Relaxed surfaces of BaLa2MgO5 (I4/mcm)

Miller indices refer to the conventional cell with roughly a = 6.9 Å, c = 11.6 Å. A slab's termination, or an adsorbate's site, needn't be the most stable one. Unless it was free, the lattice is the bulk crystal's, which may come from another functional.

A (111) slab (10 Ba, 20 La, 10 Mg and 50 O atoms), relaxed in r2SCAN+rVV10:
90
Lattice="9.7375 0 0 -4.8688 12.5744 0 0 0 27.0225" pbc="T T F"
Mg -2.475 9.026 8.104
Ba 4.904 2.479 8.27
O 6.939 0.794 8.431
La 2.418 5.476 8.457
O -0.934 9.988 8.574
O 5.754 10.057 8.595
O 4.889 5.064 8.851
O -2.475 7.304 8.904
O 0.241 5.492 9.06
La 0.689 11.514 9.154
La 4.156 11.621 9.167
O 2.534 3.447 9.313
La 7.305 5.246 9.6
O 2.462 9.922 9.633
O 3.875 0.548 9.73
O 0.904 0.387 9.99
Mg 2.314 1.673 10.112
Mg 7.377 1.685 10.135
Ba 0 8.021 10.171
Ba 4.863 8.087 10.189
O 2.627 6.417 10.482
La -2.454 11.057 10.534
O 5.87 2.867 10.635
O -1.124 3.033 10.772
O 2.549 12.569 11.101
La 0.688 4.312 11.227
La 4.156 4.359 11.299
O 4.83 10.628 11.33
O 0.046 10.752 11.306
O -2.421 8.907 11.646
O 5.957 5.83 11.683
O -1.029 5.873 11.784
O 2.407 2.451 11.927
La 2.452 10.416 11.978
Mg -2.438 7.093 12.35
Mg 2.458 7.053 12.348
Ba 4.863 0.784 12.359
Ba -0.003 0.76 12.488
La 7.327 3.727 12.821
O 1.031 8.299 12.822
O -2.402 11.775 12.83
O 3.868 8.265 12.895
O 2.44 5.261 13.065
O 0 3.459 13.511
O 4.869 3.459 13.511
La 5.624 9.731 13.527
La -0.755 9.762 13.495
O 7.298 1.658 13.958
O 1.001 11.229 14.128
La 2.41 3.191 14.201
O -2.466 7.718 14.192
O 3.837 11.195 14.201
Ba 0.003 6.159 14.535
Ba 4.875 6.135 14.663
Mg -2.431 12.401 14.673
Mg 2.411 12.44 14.674
La 2.416 9.078 15.045
O 7.331 4.468 15.095
O 1.029 1.046 15.239
O 3.78 1.089 15.339
O -2.448 10.586 15.376
La 5.582 2.56 15.724
O 4.822 8.742 15.717
O 0.039 8.865 15.692
La -0.688 2.607 15.795
O 2.32 6.924 15.922
O 1.124 3.886 16.251
O 3.868 4.052 16.387
O 7.111 0.502 16.54
La -2.415 8.436 16.489
Ba 0.005 11.407 16.833
Mg 2.361 5.234 16.887
Mg 7.424 5.246 16.911
Ba 4.869 11.473 16.851
O -0.904 6.532 17.032
O 5.862 6.371 17.292
La 2.432 1.673 17.422
O 2.406 9.571 17.389
O 7.204 3.472 17.709
La 0.713 7.872 17.855
La 4.18 7.979 17.869
O -0.241 1.427 17.963
O -2.393 12.189 18.118
O 4.849 1.855 18.172
O -0.885 9.436 18.428
O 5.802 9.506 18.448
La 7.32 1.443 18.566
O 2.799 6.125 18.591
Ba 4.833 4.44 18.753
Mg -2.394 10.468 18.918

A (112) slab (6 Ba, 12 La, 6 Mg and 30 O atoms), relaxed in r2SCAN+rVV10:
54
Lattice="7.5702 0 0 0 9.7375 0 0 0 26.9846" pbc="T T F"
Mg 3.764 7.211 8.082
O 1.929 6.739 8.202
O 0.014 9.508 8.248
La 7.343 7.383 8.478
O 5.173 5.998 8.567
O 4.498 8.779 8.908
Ba 2.233 0.301 9.668
La 6.011 0.701 9.693
O 0.356 2.69 9.736
O 4.14 2.449 9.79
La 5.936 4.143 9.836
Ba 2.223 4.664 9.8
O 7.381 5.861 10.586
O 7.086 8.646 10.842
La 4.901 7.384 11.07
O 4.46 4.909 11.54
O 2.609 7.354 11.464
Mg 0.684 7.293 11.606
O 4.467 0.051 11.714
Mg 0.59 2.495 11.664
O 6.265 2.513 11.985
La 3.991 2.417 12.196
O 1.681 1.053 12.397
O 1.67 3.879 12.516
O 4.999 7.256 13.43
Ba 6.658 4.898 13.492
La 2.873 5.642 13.492
La 2.873 9.037 13.492
Ba 6.658 9.731 13.492
O 0.747 7.256 13.555
O 4.076 3.879 14.468
O 4.065 1.053 14.588
La 1.755 2.417 14.788
O 7.051 2.513 14.999
O 1.279 0.051 15.271
Mg 5.156 2.495 15.321
O 1.287 4.909 15.445
Mg 5.062 7.293 15.378
O 3.137 7.354 15.521
La 0.845 7.384 15.915
O 6.23 8.646 16.142
O 5.935 5.861 16.399
La 7.38 4.143 17.149
O 1.606 2.449 17.195
O 5.39 2.69 17.248
Ba 3.524 4.664 17.184
Ba 3.514 0.301 17.317
La 7.305 0.701 17.292
O 1.248 8.779 18.076
O 0.573 5.998 18.418
La 5.974 7.383 18.507
O 5.732 9.508 18.737
O 3.817 6.739 18.782
Mg 1.983 7.211 18.903

A (101) slab (8 Ba, 16 La, 8 Mg and 40 O atoms), relaxed in r2SCAN+rVV10:
72
Lattice="7.5702 0 0 -1.3075 12.2645 0 0 0 27.7579" pbc="T T F"
O 2.935 6.03 8.331
O 2.291 0.875 8.352
O 5.662 7.031 8.397
La 3.7 8.07 8.797
La 0.617 2.185 9.008
O 5.741 1.713 9.136
Mg 3.74 1.747 9.315
Ba 5.088 4.851 9.336
Mg -0.651 8.034 9.393
O 1.296 8.275 9.397
Ba 0.838 10.971 9.594
O 5.945 9.77 9.658
O 2.685 3.381 9.805
La 1.561 5.543 9.944
La 4.66 11.616 10.068
O -0.129 3.856 10.619
O 0.458 0.74 10.806
O 3.115 10.112 10.821
O 3.637 7.029 10.946
O 3.941 0.767 11.041
O -0.479 6.982 11.093
La 5.955 2.188 11.876
La 1.591 8.281 11.872
O 4.827 4.198 12.241
O 0.38 10.311 12.267
Ba 2.265 2.716 12.401
Ba 5.36 8.816 12.365
Mg -0.676 11.936 12.44
O 1.835 5.553 12.521
Mg 3.766 5.808 12.456
O 4.969 11.736 12.534
La -0.508 5.497 12.829
La 2.63 11.631 12.9
O 7.248 2.941 13.719
O 4.452 1.63 13.838
O 2.8 9.052 13.786
O -0.013 7.701 13.92
O 1.639 0.278 13.972
O 4.761 6.389 14.039
La 4.947 3.834 14.929
La 0.501 9.963 14.858
O 2.604 3.777 15.237
O 5.732 9.859 15.224
Mg 0.673 3.523 15.302
Mg 3.807 9.659 15.318
Ba 6.649 0.514 15.393
Ba 2.174 6.615 15.357
O -0.388 5.132 15.517
O 2.752 11.284 15.491
La 2.848 1.049 15.886
La 6.054 7.143 15.881
O 4.918 2.348 16.665
O 0.498 8.563 16.717
O 0.801 2.301 16.812
O 0.016 11.482 16.937
O 3.981 8.591 16.952
O 4.568 5.474 17.139
La 6.041 9.979 17.69
La 2.878 3.787 17.814
O 1.754 5.949 17.953
O 4.756 11.825 18.1
Ba 2.293 10.624 18.164
O 3.143 1.056 18.361
Mg 5.089 1.296 18.365
Ba 6.921 4.479 18.422
Mg 0.699 7.584 18.443
O 6.268 7.618 18.622
La 3.822 7.145 18.75
La 0.739 1.26 18.961
O 6.347 2.299 19.361
O 1.503 3.3 19.427
O 2.148 8.455 19.406

A (102) slab (10 Ba, 20 La, 10 Mg and 50 O atoms), relaxed in r2SCAN+rVV10 with the first 30 atoms held:
90
Lattice="6.8855 0 0 0 18.0014 0 0 0 26.2209" pbc="T T F"
O 0.999 6.122 11.268
O 5.886 15.123 11.268
O 4.442 1.774 11.449
O 2.443 10.775 11.449
La 2.238 8.079 11.669
La 4.648 17.08 11.669
La 5.681 7.289 12.335
La 1.205 16.289 12.335
O 5.886 4.593 12.555
O 0.999 13.594 12.555
O 2.443 0.245 12.736
O 4.442 9.246 12.736
Ba 0 1.867 13.11
Mg 3.443 1.867 13.11
O 3.443 6.367 13.11
Ba 0 10.867 13.11
Mg 3.443 10.867 13.11
O 3.443 15.368 13.11
O 2.443 3.488 13.485
O 4.442 12.489 13.485
O 0.999 8.141 13.666
O 5.886 17.142 13.666
La 1.205 5.445 13.886
La 5.681 14.446 13.886
La 4.648 4.655 14.552
La 2.238 13.656 14.552
O 4.442 1.959 14.772
O 2.443 10.96 14.772
O 5.886 6.612 14.953
O 0.999 15.613 14.953
La 1.456 3.5 8.016
La 5.429 12.501 8.016
O 0.682 1.202 8.241
O 2.202 5.645 8.234
O 6.203 10.203 8.241
O 4.684 14.646 8.234
O 3.341 2.598 8.822
Mg 3.326 7.032 8.764
Ba 0.094 7.119 8.836
O 3.544 11.598 8.822
Mg 3.56 16.032 8.764
Ba 6.792 16.119 8.836
O 6.317 4.238 9.033
O 0.568 13.239 9.033
O 2.422 8.641 9.174
O 4.464 17.641 9.174
La 5.558 1.771 9.357
La 1.327 10.771 9.357
La 2.152 0.884 10.082
La 4.733 9.884 10.082
O 4.587 7.073 10.194
O 2.299 16.074 10.194
O 1.158 2.878 10.706
O 5.728 11.879 10.706
Ba 3.476 4.421 10.941
Mg 0.055 4.455 10.879
O 0.006 8.926 10.909
Ba 3.41 13.422 10.941
Mg 6.83 13.456 10.879
O 6.879 17.927 10.909
O 6.879 3.808 15.312
Ba 3.41 8.313 15.28
Mg 6.83 8.279 15.342
O 0.006 12.808 15.312
Mg 0.055 17.28 15.342
Ba 3.476 17.314 15.28
O 1.158 0.855 15.514
O 5.728 9.856 15.514
O 2.299 5.661 16.027
O 4.587 14.662 16.027
La 2.152 2.85 16.139
La 4.733 11.85 16.139
La 5.558 1.963 16.864
La 1.327 10.964 16.864
O 4.464 4.093 17.047
O 2.422 13.094 17.047
O 0.568 8.496 17.188
O 6.317 17.497 17.188
O 3.341 1.136 17.399
Ba 6.792 5.615 17.385
O 3.544 10.136 17.399
Ba 0.094 14.616 17.385
Mg 3.56 5.702 17.457
Mg 3.326 14.703 17.457
O 0.682 2.531 17.98
O 4.684 7.089 17.986
O 6.203 11.532 17.98
O 2.202 16.09 17.986
La 1.456 0.233 18.205
La 5.429 9.234 18.205

A (112) slab (10 Ba, 20 La, 10 Mg and 50 O atoms), relaxed in r2SCAN+rVV10 with the first 32 atoms held:
90
Lattice="7.5702 0 0 0 9.7375 0 0 0 34.441" pbc="T T F"
O 0.764 7.303 13.566
O 4.073 1.021 14.5
O 4.073 3.848 14.5
La 1.777 2.434 14.797
O 7.021 2.434 15.13
O 1.307 0 15.356
Mg 5.093 2.434 15.356
O 1.307 4.869 15.356
Mg 5.093 7.303 15.356
O 3.164 7.303 15.583
La 0.838 7.303 15.916
O 6.112 5.89 16.212
O 6.112 8.717 16.212
O 1.851 2.434 17.146
Ba 3.527 0 17.221
La 7.312 0.731 17.221
La 7.312 4.138 17.221
Ba 3.527 4.869 17.221
O 5.203 2.434 17.295
O 0.942 5.89 18.229
O 0.942 8.717 18.229
La 6.216 7.303 18.525
O 3.889 7.303 18.858
O 5.746 0 19.085
Mg 1.961 2.434 19.085
O 5.746 4.869 19.085
Mg 1.961 7.303 19.085
O 0.033 2.434 19.311
La 5.276 2.434 19.644
O 2.98 1.021 19.941
O 2.98 3.848 19.941
O 6.29 7.303 20.875
Mg 3.77 7.178 8.072
O 1.936 6.701 8.192
O 0.026 9.475 8.238
La 7.355 7.349 8.479
O 5.18 5.973 8.577
O 4.498 8.754 8.886
Ba 2.241 0.277 9.659
La 6.014 0.671 9.672
O 0.352 2.656 9.742
O 4.16 2.428 9.79
Ba 2.233 4.639 9.809
La 5.945 4.125 9.856
O 7.396 5.84 10.592
O 7.081 8.623 10.835
La 4.899 7.365 11.063
O 2.604 7.327 11.455
O 4.471 4.887 11.556
Mg 0.679 7.278 11.613
O 4.456 0.026 11.679
Mg 0.597 2.467 11.664
O 6.283 2.49 12.037
La 4.001 2.381 12.2
O 1.661 1.014 12.411
O 1.704 3.839 12.497
O 4.985 7.274 13.42
Ba 6.656 4.867 13.542
La 2.88 5.607 13.496
La 2.853 9.007 13.473
Ba 6.648 9.728 13.488
Ba 0.397 4.867 20.9
La 4.173 5.607 20.945
O 2.069 7.274 21.021
La 4.201 9.007 20.969
Ba 0.406 9.728 20.953
O 5.35 3.839 21.944
O 5.393 1.014 22.03
La 3.053 2.381 22.241
O 0.771 2.49 22.404
O 2.598 0.026 22.762
Mg 6.457 2.467 22.777
Mg 6.374 7.278 22.828
O 2.582 4.887 22.885
O 4.45 7.327 22.987
La 2.155 7.365 23.378
O 7.543 8.623 23.606
O 7.228 5.84 23.849
La 1.108 4.125 24.585
Ba 4.821 4.639 24.632
O 2.894 2.428 24.651
O 6.702 2.656 24.699
Ba 4.813 0.277 24.782
La 1.04 0.671 24.77
O 2.556 8.754 25.555
O 1.874 5.973 25.864
La 7.269 7.349 25.962
O 5.117 6.701 26.249
O 7.027 9.475 26.203
Mg 3.284 7.178 26.369

A (111) slab (16 Ba, 32 La, 16 Mg and 80 O atoms), relaxed in r2SCAN+rVV10 with the first 50 atoms held:
144
Lattice="9.7375 0 0 -4.8688 12.5744 0 0 0 33.756" pbc="T T F"
O 7.303 1.619 13.846
O 1.021 11.192 14.118
O 3.848 11.192 14.118
La 2.434 3.177 14.185
O -2.434 7.754 14.207
Ba 0 6.132 14.633
Ba 4.869 6.132 14.633
Mg -2.434 12.419 14.633
Mg 2.434 12.419 14.633
O 1.021 1.072 15.149
O 3.848 1.072 15.149
O 7.303 4.509 15.06
La 2.434 9.087 15.082
O -2.434 10.645 15.421
La -0.731 2.517 15.756
La 5.599 2.517 15.756
O 0 8.804 15.756
O 4.869 8.804 15.756
O 2.434 6.963 16.09
O 1.021 3.962 16.363
O 3.848 3.962 16.363
La -2.434 8.521 16.429
O 7.303 0.524 16.452
Mg 2.434 5.189 16.878
Mg 7.303 5.189 16.878
Ba 0 11.476 16.878
Ba 4.869 11.476 16.878
La 2.434 1.857 17.327
O 2.434 9.854 17.304
O -1.021 6.416 17.393
O 5.89 6.416 17.393
O 7.303 3.415 17.666
O 0 1.574 18
O 4.869 1.574 18
La 0.731 7.861 18
La 4.138 7.861 18
O -2.434 12.308 18.335
O -1.021 9.307 18.607
O 5.89 9.307 18.607
La 7.303 1.291 18.674
O 2.434 5.869 18.696
Ba 0 4.247 19.122
Ba 4.869 4.247 19.122
Mg -2.434 10.534 19.122
Mg 2.434 10.534 19.122
O 2.434 2.624 19.549
La -2.434 7.202 19.571
O 1.021 11.761 19.638
O 3.848 11.761 19.638
O 2.434 8.759 19.91
Mg -2.463 9.02 8.095
Ba 4.901 2.488 8.26
O 6.921 0.812 8.41
La 2.403 5.477 8.471
O -0.931 9.992 8.58
O 5.757 10.038 8.579
O 4.873 5.091 8.865
O -2.461 7.298 8.896
O 0.223 5.493 9.082
La 0.701 11.525 9.157
La 4.162 11.595 9.152
O 2.53 3.447 9.308
La 7.323 5.249 9.605
O 2.458 9.897 9.62
O 3.882 0.553 9.73
O 0.912 0.373 9.971
Mg 2.313 1.673 10.107
Mg 7.384 1.686 10.117
Ba 0.001 8.031 10.178
Ba 4.873 8.065 10.182
O 2.612 6.389 10.518
La -2.444 11.05 10.52
O 5.89 2.893 10.615
O -1.104 3.023 10.77
O 2.55 12.546 11.051
La 0.687 4.323 11.255
La 4.167 4.364 11.291
O 4.831 10.602 11.301
O 0.053 10.742 11.31
O -2.406 8.898 11.643
O 5.964 5.847 11.693
O -1.02 5.87 11.816
O 2.414 2.466 11.926
La 2.457 10.402 11.968
Ba 4.879 0.788 12.374
Mg -2.42 7.097 12.368
Mg 2.45 7.054 12.371
Ba -0.014 0.762 12.453
La 7.319 3.728 12.807
O -2.425 11.732 12.816
O 1.032 8.291 12.862
O 3.875 8.25 12.919
O 2.441 5.289 13.149
O 0.004 3.483 13.531
O 4.871 3.491 13.486
La 5.621 9.749 13.506
La -0.738 9.765 13.498
O -0.004 6.895 20.225
La 0.738 0.613 20.258
La 4.116 0.629 20.25
O 4.867 6.887 20.27
O 7.297 5.089 20.607
O 5.863 2.128 20.837
O 8.706 2.088 20.894
La 2.419 6.65 20.949
O -2.443 11.22 20.94
Ba 0.014 9.616 21.303
Mg 2.42 3.281 21.388
Mg 7.288 3.325 21.385
Ba 4.859 9.59 21.382
O -2.414 7.913 21.83
La 2.412 12.55 21.788
O 1.02 4.508 21.94
O 2.406 1.48 22.113
O 3.773 4.531 22.063
O 4.816 12.211 22.446
La 5.571 6.015 22.465
La -0.687 6.055 22.501
O 0.037 12.35 22.455
O 2.319 10.407 22.705
O 1.104 7.355 22.986
O 3.847 7.485 23.141
O 7.126 3.989 23.238
La -2.424 11.903 23.236
Ba -0.001 2.347 23.578
Ba 4.865 2.314 23.574
Mg -2.313 8.705 23.649
Mg 2.353 8.692 23.639
O -0.912 10.006 23.785
O 5.856 9.825 24.026
O 7.28 0.482 24.136
La 2.415 5.13 24.151
O -2.53 6.931 24.448
La 0.707 11.358 24.604
La 4.168 11.428 24.599
O -0.223 4.885 24.674
O 2.461 3.08 24.859
O 4.864 5.287 24.891
O 3.981 0.341 25.177
O 0.931 0.386 25.176
La 7.334 4.901 25.285
O 2.816 9.567 25.346
Ba 4.837 7.89 25.496
Mg 2.463 1.359 25.661
